Relaxed surfaces of Li3AuAg2Al2Ga4O12 (Cmcm)

Miller indices refer to the conventional cell with roughly a = 8.7 Å, b = 5.0 Å, c = 21.9 Å. A slab's termination, or an adsorbate's site, needn't be the most stable one. Unless it was free, the lattice is the bulk crystal's, which may come from another functional.

A (001) slab (8 Ag, 8 Al, 4 Au, 16 Ga, 12 Li and 48 O atoms), relaxed in r2SCAN with the first 54 atoms held:
96
Lattice="5.0491 0 0 0.0043 8.7427 0 0 0 36.3257" pbc="T T F"
Ag 2.54 1.444 12.681
Ag 0.006 2.895 12.681
Au 2.544 4.342 12.681
Ag 0.017 5.815 12.681
Ag 2.532 7.267 12.681
Au 0.021 8.713 12.681
O 2.556 4.321 14.745
O 0.034 8.692 14.745
O 2.554 1.497 14.813
O 5.002 2.91 14.813
O 0.031 5.868 14.813
O 2.479 7.281 14.813
Ga 0.849 1.462 15.775
Al 3.375 2.902 15.79
Ga 0.836 4.368 15.775
Ga 3.376 5.833 15.775
Al 0.852 7.273 15.79
Ga 3.363 8.739 15.775
O 4.192 1.485 16.833
O 1.744 2.928 16.833
O 4.167 4.327 16.833
O 1.67 5.857 16.833
O 4.271 7.3 16.833
O 1.645 8.698 16.833
Li 0 0 18.163
Li 2.538 1.465 18.163
Li 5.037 2.907 18.163
Li 2.527 4.371 18.163
Li 0.016 5.836 18.163
Li 2.515 7.278 18.163
O 3.408 0.045 19.493
O 0.782 1.443 19.493
O 3.384 2.886 19.493
O 0.886 4.416 19.493
O 3.309 5.814 19.493
O 0.861 7.257 19.493
Al 4.201 1.47 20.536
Al 1.679 5.841 20.536
Ga 1.69 0.004 20.551
Ga 1.678 2.91 20.551
Ga 4.217 4.375 20.551
Ga 4.204 7.281 20.551
O 2.574 1.462 21.513
O 5.022 2.874 21.513
O 0.052 5.833 21.513
O 2.5 7.246 21.513
O 5.02 0.051 21.58
O 2.497 4.422 21.58
Au 5.032 0.03 23.644
Ag 2.521 1.476 23.644
Ag 5.036 2.927 23.644
Au 2.51 4.401 23.644
Ag 5.048 5.847 23.644
Ag 2.514 7.299 23.644
Li 2.502 1.332 7.594
Li 0.048 2.916 7.628
Li 0.028 5.906 7.564
O 4.157 1.541 8.491
O 1.718 2.865 8.497
O 4.227 4.337 8.488
O 1.624 5.846 8.562
O 4.3 7.272 8.561
O 1.668 8.741 8.574
Ga 3.345 5.847 9.526
Ga 0.852 1.434 9.643
Al 3.36 2.916 9.571
Ga 0.852 4.395 9.636
Al 0.868 7.294 9.56
Ga 3.38 8.7 9.554
O 5.006 2.912 10.538
O 2.582 1.503 10.559
O 2.57 4.312 10.593
O 0.005 5.868 10.573
O 2.475 7.277 10.556
O 0.02 8.7 10.618
O 5.005 0.037 25.695
O 2.517 4.429 25.696
O 2.595 1.452 25.786
O 5.025 2.876 25.775
O 0.044 5.839 25.801
O 2.493 7.241 25.785
Ga 1.687 0.028 26.686
Al 1.67 5.814 26.732
Ga 4.219 7.266 26.71
Al 4.185 1.511 26.793
Ga 1.661 2.883 26.771
Ga 4.253 4.362 26.804
O 0.759 1.401 27.748
O 3.357 2.922 27.781
O 0.93 4.419 27.767
O 3.257 5.812 27.833
O 0.891 7.319 27.834
O 3.449 8.722 27.828
Li 0.036 0.055 28.736
Li 2.546 7.304 28.7
Li 2.511 4.264 28.767

A (001) slab (8 Ag, 8 Al, 4 Au, 16 Ga, 12 Li and 48 O atoms), relaxed in r2SCAN:
96
Lattice="5.0491 0 0 0.0043 8.7427 0 0 0 36.3257" pbc="T T F"
Li 2.56 1.433 7.61
Li 2.564 4.395 7.596
Li 2.628 7.29 7.612
O 1.787 2.929 8.495
O 1.721 5.857 8.477
O 1.694 8.702 8.486
O 4.145 1.483 8.581
O 4.121 4.329 8.583
O 4.225 7.304 8.577
Ga 0.806 1.462 9.53
Ga 0.795 4.367 9.517
Al 0.821 7.274 9.508
Al 3.387 2.904 9.623
Ga 3.379 0 9.659
Ga 3.398 5.834 9.651
O 5.02 2.912 10.547
O 0.069 5.867 10.538
O 2.509 1.502 10.559
O 2.527 4.321 10.625
O 2.446 7.28 10.553
O 0.055 8.693 10.613
Ag 2.531 1.447 12.686
Ag 0.006 2.896 12.679
Au 2.532 4.342 12.684
Ag 0.022 5.814 12.675
Ag 2.527 7.266 12.684
Au 0.029 8.714 12.68
O 2.555 4.321 14.747
O 0.031 8.692 14.744
O 2.553 1.497 14.814
O 5 2.91 14.812
O 0.029 5.869 14.811
O 2.479 7.281 14.814
Ga 0.847 1.462 15.776
Al 3.374 2.902 15.79
Ga 0.835 4.368 15.775
Ga 3.375 5.833 15.775
Al 0.851 7.273 15.789
Ga 3.362 8.739 15.776
O 4.191 1.485 16.833
O 1.743 2.929 16.833
O 4.167 4.327 16.833
O 1.668 5.857 16.833
O 4.27 7.3 16.833
O 1.643 8.698 16.832
Li 0 0 18.163
Li 2.539 1.465 18.164
Li 5.037 2.906 18.162
Li 2.527 4.372 18.163
Li 0.018 5.837 18.163
Li 2.513 7.277 18.163
O 3.409 0.045 19.493
O 0.784 1.443 19.493
O 3.385 2.886 19.492
O 0.888 4.416 19.494
O 3.31 5.814 19.493
O 0.863 7.257 19.493
Al 4.202 1.469 20.536
Ga 4.218 4.375 20.55
Al 1.68 5.841 20.537
Ga 1.692 0.003 20.551
Ga 1.679 2.909 20.55
Ga 4.205 7.281 20.551
O 2.576 1.462 21.513
O 5.023 2.874 21.511
O 0.052 5.833 21.512
O 2.502 7.246 21.514
O 5.021 0.05 21.578
O 2.5 4.422 21.582
Au 5.044 0.03 23.641
Ag 2.521 1.475 23.647
Ag 5.045 2.925 23.64
Au 2.502 4.4 23.646
Ag 0.004 5.848 23.642
Ag 2.509 7.3 23.651
O 0 0.05 25.701
O 2.476 4.421 25.712
O 2.555 1.46 25.779
O 0.018 2.869 25.767
O 0.085 5.834 25.773
O 2.462 7.248 25.788
Al 4.189 1.468 26.703
Ga 4.197 4.372 26.667
Ga 4.182 7.28 26.675
Ga 1.732 0.004 26.808
Ga 1.721 2.909 26.796
Al 1.71 5.841 26.817
O 3.454 0.043 27.743
O 3.431 2.889 27.745
O 3.355 5.81 27.748
O 0.74 1.443 27.83
O 0.837 4.412 27.84
O 0.81 7.257 27.849
Li 5.015 2.939 28.716
Li 4.952 5.824 28.714
Li 5.017 8.72 28.73

A (001) slab (4 Ag, 4 Al, 2 Au, 8 Ga, 6 Li and 24 O atoms), relaxed in r2SCAN with the first 24 atoms held:
48
Lattice="5.0469 0 0 2.5234 4.3732 0 0 0 34.2617" pbc="T T F"
Li 0 0 12.681
Li 2.523 1.443 12.681
Li 5.047 2.931 12.681
O 3.332 0 14.012
O 0.859 1.399 14.012
O 3.382 2.975 14.012
Al 1.697 0 15.055
Ga 4.205 1.466 15.069
Ga 1.682 2.907 15.069
O 2.503 1.413 16.032
O 5.027 2.96 16.032
O 0.059 0 16.099
Au 0.034 0 18.163
Ag 2.542 1.452 18.163
Ag 5.065 2.921 18.163
O 0.059 0 20.227
O 2.503 1.413 20.294
O 5.027 2.96 20.294
Al 1.697 0 21.271
Ga 4.205 1.466 21.257
Ga 1.682 2.907 21.257
O 3.332 0 22.314
O 0.859 1.399 22.314
O 3.382 2.975 22.314
Au 5.015 0 7.09
Ag 2.487 1.458 7.106
Ag 5.01 2.916 7.106
O 4.991 0 9.341
O 2.548 1.413 9.327
O 5.071 2.96 9.327
Al 3.354 0 10.32
Ga 5.889 1.464 10.302
Ga 3.366 2.909 10.302
O 1.727 0 11.371
O 4.178 1.414 11.376
O 6.701 2.96 11.376
Li 0.045 0 23.722
Li 2.506 1.482 23.735
Li 5.029 2.891 23.735
O 1.732 0 24.943
O 4.187 1.42 24.934
O 6.71 2.954 24.934
Al 3.372 0 26.027
Ga 0.847 1.457 26.164
Ga 3.371 2.916 26.164
O 4.98 0 26.941
O 2.567 1.396 26.941
O 5.091 2.978 26.941

A (100) slab (12 Ag, 12 Al, 6 Au, 24 Ga, 18 Li and 72 O atoms), relaxed in r2SCAN:
144
Lattice="5.0469 0 0 0 21.9257 0 0 0 26.0784" pbc="T T F"
O 4.677 3.33 7.139
Ag 4.706 5.481 7.115
O 4.677 7.632 7.139
O 0.37 14.293 7.139
Ag 0.341 16.444 7.115
O 0.37 18.595 7.139
O 1.618 1.389 7.295
O 1.618 9.574 7.295
O 3.429 12.352 7.295
O 3.429 20.537 7.295
Li 0 0 7.39
Ga 3.14 2.388 7.373
Ga 3.14 8.575 7.373
Li 0 10.963 7.39
Ga 1.907 13.351 7.373
Ga 1.907 19.538 7.373
Al 0.63 2.422 8.532
Al 0.63 8.541 8.532
Al 4.417 13.385 8.532
Al 4.417 19.504 8.532
Li 2.523 0 8.577
O 4.145 1.283 8.639
Au 2.248 5.481 8.635
O 4.145 9.68 8.639
Li 2.523 10.963 8.577
O 0.902 12.246 8.639
Au 2.798 16.444 8.635
O 0.902 20.642 8.639
O 2.219 3.461 8.678
O 2.219 7.502 8.678
O 2.828 14.424 8.678
O 2.828 18.465 8.678
O 4.881 3.333 10.033
O 4.881 7.63 10.033
O 0.166 14.295 10.033
O 0.166 18.593 10.033
Li 0 0 10.109
O 1.554 1.348 10.074
Ag 4.819 5.481 10.076
O 1.554 9.615 10.074
Li 0 10.963 10.109
O 3.493 12.311 10.074
Ag 0.228 16.444 10.076
O 3.493 20.577 10.074
Ga 3.209 2.373 10.17
Ga 3.209 8.59 10.17
Ga 1.838 13.336 10.17
Ga 1.838 19.553 10.17
Li 2.523 0 11.613
O 4.071 1.335 11.643
Ga 0.71 2.39 11.55
O 2.402 3.362 11.633
Ag 2.342 5.481 11.581
O 2.402 7.601 11.633
Ga 0.71 8.573 11.55
O 4.071 9.628 11.643
Li 2.523 10.963 11.613
O 0.976 12.298 11.643
Ga 4.337 13.353 11.55
O 2.645 14.325 11.633
Ag 2.705 16.444 11.581
O 2.645 18.564 11.633
Ga 4.337 19.536 11.55
O 0.976 20.591 11.643
Li 0 0 13.039
O 1.601 1.336 13.039
Al 3.218 2.382 13.039
O 4.856 3.417 13.039
Au 4.865 5.481 13.039
O 4.856 7.546 13.039
Al 3.218 8.581 13.039
O 1.601 9.627 13.039
Li 0 10.963 13.039
O 3.446 12.299 13.039
Al 1.829 13.345 13.039
O 0.191 14.38 13.039
Au 0.182 16.444 13.039
O 0.191 18.508 13.039
Al 1.829 19.544 13.039
O 3.446 20.59 13.039
O 4.071 1.335 14.435
O 2.402 3.362 14.445
O 2.402 7.601 14.445
O 4.071 9.628 14.435
O 0.976 12.298 14.435
O 2.645 14.325 14.445
O 2.645 18.564 14.445
O 0.976 20.591 14.435
Li 2.523 0 14.465
Ga 0.71 2.39 14.528
Ag 2.342 5.481 14.497
Ga 0.71 8.573 14.528
Li 2.523 10.963 14.465
Ga 4.337 13.353 14.528
Ag 2.705 16.444 14.497
Ga 4.337 19.536 14.528
Ga 3.209 2.373 15.908
Ga 3.209 8.59 15.908
Ga 1.838 13.336 15.908
Ga 1.838 19.553 15.908
Li 0 0 15.969
O 1.554 1.348 16.004
O 4.881 3.333 16.045
Ag 4.819 5.481 16.003
O 4.881 7.63 16.045
O 1.554 9.615 16.004
Li 0 10.963 15.969
O 3.493 12.311 16.004
O 0.166 14.295 16.045
Ag 0.228 16.444 16.003
O 0.166 18.593 16.045
O 3.493 20.577 16.004
O 4.145 1.283 17.439
O 2.219 3.461 17.4
Au 2.248 5.481 17.443
O 2.219 7.502 17.4
O 4.145 9.68 17.439
O 0.902 12.246 17.439
O 2.828 14.424 17.4
Au 2.798 16.444 17.443
O 2.828 18.465 17.4
O 0.902 20.642 17.439
Li 2.523 0 17.502
Al 0.63 2.422 17.546
Al 0.63 8.541 17.546
Li 2.523 10.963 17.502
Al 4.417 13.385 17.546
Al 4.417 19.504 17.546
Li 0 0 18.688
Ga 3.14 2.388 18.705
Ga 3.14 8.575 18.705
Li 0 10.963 18.688
Ga 1.907 13.351 18.705
Ga 1.907 19.538 18.705
O 1.618 1.389 18.783
O 1.618 9.574 18.783
O 3.429 12.352 18.783
O 3.429 20.537 18.783
O 4.677 3.33 18.939
O 4.677 7.632 18.939
O 0.37 14.293 18.939
O 0.37 18.595 18.939
Ag 4.706 5.481 18.963
Ag 0.341 16.444 18.963

A (110) slab (12 Ag, 12 Al, 6 Au, 24 Ga, 18 Li and 72 O atoms), relaxed in r2SCAN:
144
Lattice="5.0491 0 0 0 21.9257 0 0 0 27.5141" pbc="T T F"
Au 0.251 5.411 7.149
O 3.299 9.376 7.128
O 0.208 3.338 7.185
O 0.233 7.451 7.178
O 3.255 1.321 7.339
Ga 1.745 2.352 7.437
Ga 1.737 8.518 7.393
Li 4.557 0.022 7.471
Li 3.717 11.066 7.555
Al 4.26 8.488 8.53
O 2.323 14.302 8.54
O 0.726 1.2 8.581
Al 4.276 2.386 8.597
Ag 2.688 5.458 8.641
O 0.731 9.578 8.609
O 4.319 12.39 8.631
Ag 2.33 16.442 8.556
O 2.325 18.593 8.586
O 4.313 20.538 8.645
O 2.684 3.365 8.732
O 2.679 7.524 8.739
Ga 0.788 13.372 8.817
Li 2.486 0.134 8.902
Ga 0.781 19.513 8.855
Li 0.01 10.926 9.925
Al 3.292 13.354 9.937
O 0.071 3.3 10.05
Al 3.299 19.532 9.989
O 3.411 1.338 10.132
Ag 0.109 5.463 10.092
O 0.06 7.586 10.064
Ga 1.739 8.604 10.115
O 3.433 9.595 10.09
O 1.705 12.336 10.143
O 4.858 14.393 10.092
Ag 4.913 16.455 10.055
O 4.875 18.53 10.137
O 1.749 20.642 10.089
Li 5.037 0.007 10.193
Ga 1.779 2.452 10.234
Li 2.571 10.961 11.356
Ga 4.275 8.568 11.529
O 4.111 12.34 11.476
O 2.454 14.419 11.467
Au 2.433 16.475 11.508
O 2.462 18.547 11.478
O 4.14 20.587 11.485
O 0.957 1.343 11.64
Ga 4.299 2.391 11.614
Au 2.596 5.512 11.617
O 2.556 7.557 11.644
O 0.934 9.646 11.612
Ga 0.756 13.371 11.564
Ga 0.768 19.551 11.627
Li 2.559 0.008 11.677
O 2.595 3.444 11.676
Li 5.027 10.968 12.915
O 3.381 1.346 13.049
O 0.109 7.639 13.04
Al 1.738 8.612 13.018
O 3.359 9.654 13.027
O 1.598 12.323 13.038
Ga 3.292 13.381 12.964
O 4.994 14.339 13.042
Ag 4.974 16.464 13.003
Ga 3.321 19.561 13.035
O 1.624 20.62 13.046
Al 1.759 2.389 13.094
O 0.132 3.364 13.056
Ag 0.083 5.504 13.05
O 5.015 18.59 13.079
Li 0.029 0.036 13.179
Li 2.502 10.999 14.335
O 2.565 7.627 14.435
Al 0.772 13.352 14.42
O 0.933 1.36 14.476
O 2.586 3.376 14.472
Ag 2.606 5.501 14.511
Ga 4.259 8.598 14.479
O 0.907 9.657 14.468
O 4.199 12.309 14.466
O 2.399 14.327 14.458
Ag 2.448 16.467 14.464
O 2.422 18.602 14.474
Al 0.794 19.575 14.496
O 4.221 20.617 14.488
Li 2.553 0.005 14.599
Ga 4.288 2.419 14.551
Li 5.021 10.971 15.838
O 4.986 14.407 15.838
Ga 1.763 8.588 15.887
O 1.574 12.306 15.874
Ga 3.282 13.354 15.9
Au 4.984 16.475 15.897
O 5.024 18.52 15.871
O 1.597 20.608 15.902
O 3.469 1.378 16.038
Ga 1.775 2.408 15.95
O 0.077 3.456 16.047
Au 0.098 5.512 16.006
O 0.069 7.584 16.036
O 3.44 9.624 16.029
Ga 3.305 19.531 15.985
Li 5.009 -0.002 16.158
Li 2.543 10.97 17.321
Ga 0.752 13.415 17.28
O 0.826 1.373 17.371
O 2.722 3.43 17.422
O 2.705 7.567 17.377
O 0.782 9.679 17.425
O 4.169 12.301 17.382
Ag 2.422 16.426 17.423
Ga 0.792 19.567 17.399
O 4.148 20.558 17.424
Ag 2.667 5.492 17.46
Al 4.281 8.569 17.525
O 2.46 14.263 17.464
O 2.471 18.549 17.45
Al 4.288 2.392 17.577
Li 2.521 21.888 17.589
Li 0.046 11.097 18.612
Ga 1.743 2.409 18.698
Ga 1.75 8.55 18.66
O 4.896 14.327 18.782
O 4.901 18.487 18.775
O 3.261 1.427 18.883
O 0.206 7.63 18.928
O 3.267 9.575 18.87
O 1.805 12.163 18.933
Al 3.304 13.349 18.917
Ag 4.892 16.421 18.873
O 1.8 20.54 18.905
O 0.208 3.339 18.974
Ag 0.201 5.479 18.958
Al 3.32 19.451 18.984
Li 3.863 0.103 19.959
Li 3.023 10.984 20.043
Ga 0.787 13.315 20.077
Ga 0.794 19.481 20.121
O 4.326 12.284 20.175
O 2.323 14.301 20.329
O 2.298 18.414 20.336
Au 2.28 16.374 20.365
O 4.281 20.339 20.386

A (111) slab (12 Ag, 12 Al, 6 Au, 24 Ga, 18 Li and 72 O atoms), relaxed in r2SCAN with the first 61 atoms held:
144
Lattice="5.0491 0 0 2.5224 22.3572 0 0 0 28.1145" pbc="T T F"
Ga 5.881 20.016 11.443
O 1.665 12.62 11.487
Ag 2.509 5.658 11.569
O 4.163 21.061 11.61
Ga 3.371 13.662 11.671
Li 0 0 11.914
O 2.495 7.758 11.934
O 5.076 14.599 11.893
O 3.408 1.296 12.218
Ga 4.2 8.696 12.157
O 5.906 9.737 12.34
Ag 5.062 16.699 12.258
Ga 1.69 2.341 12.384
O 5.02 3.342 12.632
Li 2.511 11.038 12.621
O 5.076 18.779 12.727
O 4.267 12.338 12.902
Ga 3.371 19.73 12.881
Au 5.032 5.37 13.015
Al 5.897 13.366 13.08
O 6.714 20.762 13.11
O 2.475 14.323 13.279
O 5.02 7.39 13.439
Li 5.061 22.071 13.35
O 0.782 1.022 13.589
Ga 1.69 8.409 13.594
Ag 2.528 16.416 13.681
Al 4.201 2.04 13.819
O 3.408 9.438 13.841
O 2.574 3 14.002
Li 5.049 10.751 14.057
O 2.475 18.503 14.112
O 1.641 12.065 14.273
Al 5.897 19.462 14.296
Ag 2.521 5.087 14.433
Ga 3.359 13.094 14.521
O 4.267 20.48 14.526
O 5.078 14.113 14.676
O 2.574 7.18 14.836
Li 2.511 21.789 14.764
O 3.384 0.74 15.004
Al 4.201 8.137 15.034
Au 5.066 16.133 15.1
Ga 1.678 1.773 15.234
O 5.831 9.165 15.212
O 5.022 2.724 15.388
Li 2.538 10.465 15.494
O 5.078 18.161 15.483
Ga 3.359 19.162 15.73
O 4.192 11.765 15.774
Ag 5.036 4.803 15.856
O 6.69 20.207 15.897
Ga 5.898 12.807 15.958
O 5.022 6.904 16.221
O 2.554 13.744 16.18
Li 5.049 21.503 16.201
Ga 1.678 7.841 16.444
O 0.886 0.441 16.505
Ag 2.54 15.845 16.545
O 3.384 8.882 16.627
Ga 4.217 1.486 16.671
O 4.46 13.341 7.292
Ga 5.934 14.353 7.534
O 2.418 15.327 7.473
Li 1.978 0.809 7.884
Ag 2.395 17.449 7.901
O 0.664 2.132 7.989
Ga 4.201 3.135 8.286
O 2.664 4.166 8.252
O 2.354 19.61 8.316
Li 5.29 11.93 8.459
Au 2.687 6.205 8.649
Al 3.406 14.135 8.626
O 1.811 13.104 8.716
Ga 5.859 20.471 8.733
O 4.345 21.534 8.754
O 4.957 15.182 8.988
O 2.661 8.226 9.079
O 3.187 1.782 9.19
Li 4.932 0.659 9.284
Al 1.674 2.931 9.439
Ag 4.98 17.226 9.369
Ga 4.206 9.167 9.455
O 5.706 10.226 9.47
O 5.134 3.869 9.755
O 4.911 19.281 9.827
Li 2.506 11.733 9.94
Al 3.328 20.272 9.868
O 4.194 12.889 10.014
Ag 5.121 5.936 10.116
O 6.825 21.365 10.171
Ga 5.887 13.99 10.27
O 2.549 14.965 10.37
Li 2.446 0.248 10.538
O 5.149 7.981 10.572
O 0.813 1.592 10.714
Al 1.671 8.98 10.653
Au 2.508 16.984 10.787
O 3.219 10.045 10.863
Ga 4.212 2.656 11.035
O 2.511 3.542 11.036
O 2.514 19.043 11.133
Li 5.055 11.363 11.214
O 2.516 2.513 16.907
Li 5.055 10.153 16.941
O 2.523 17.908 17.004
O 1.82 11.438 17.214
Ga 5.889 18.926 17.162
Au 2.53 4.528 17.303
O 4.193 19.875 17.351
Al 3.367 12.516 17.471
O 4.948 13.499 17.542
O 2.502 6.543 17.726
Li 2.579 21.176 17.707
O 3.285 0.232 17.844
Ga 4.21 7.515 17.856
Ag 4.978 15.55 18.006
O 5.903 8.608 18.09
Al 1.7 1.189 18.232
Li 2.559 9.779 18.184
O 5.182 2.245 18.262
O 4.968 17.596 18.305
O 4.394 11.236 18.626
Ga 5.887 12.308 18.653
Al 3.382 18.5 18.665
Ag 5.115 4.263 18.754
O 6.929 19.603 18.835
O 2.396 13.201 19.03
O 5.142 6.311 19.112
O 0.676 0.011 19.336
Ga 4.201 1.005 19.345
O 3.237 8.388 19.399
Al 1.643 7.353 19.487
Au 2.35 15.237 19.458
Li 4.8 9.566 19.683
O 2.678 1.909 19.76
O 2.351 17.238 19.813
Ga 5.898 18.34 19.817
Li 3.556 20.755 20.115
Ag 2.648 4.025 20.205
O 4.327 19.124 20.215
O 2.631 6.153 20.618
Ga 4.165 7.125 20.578
O 5.636 8.141 20.816
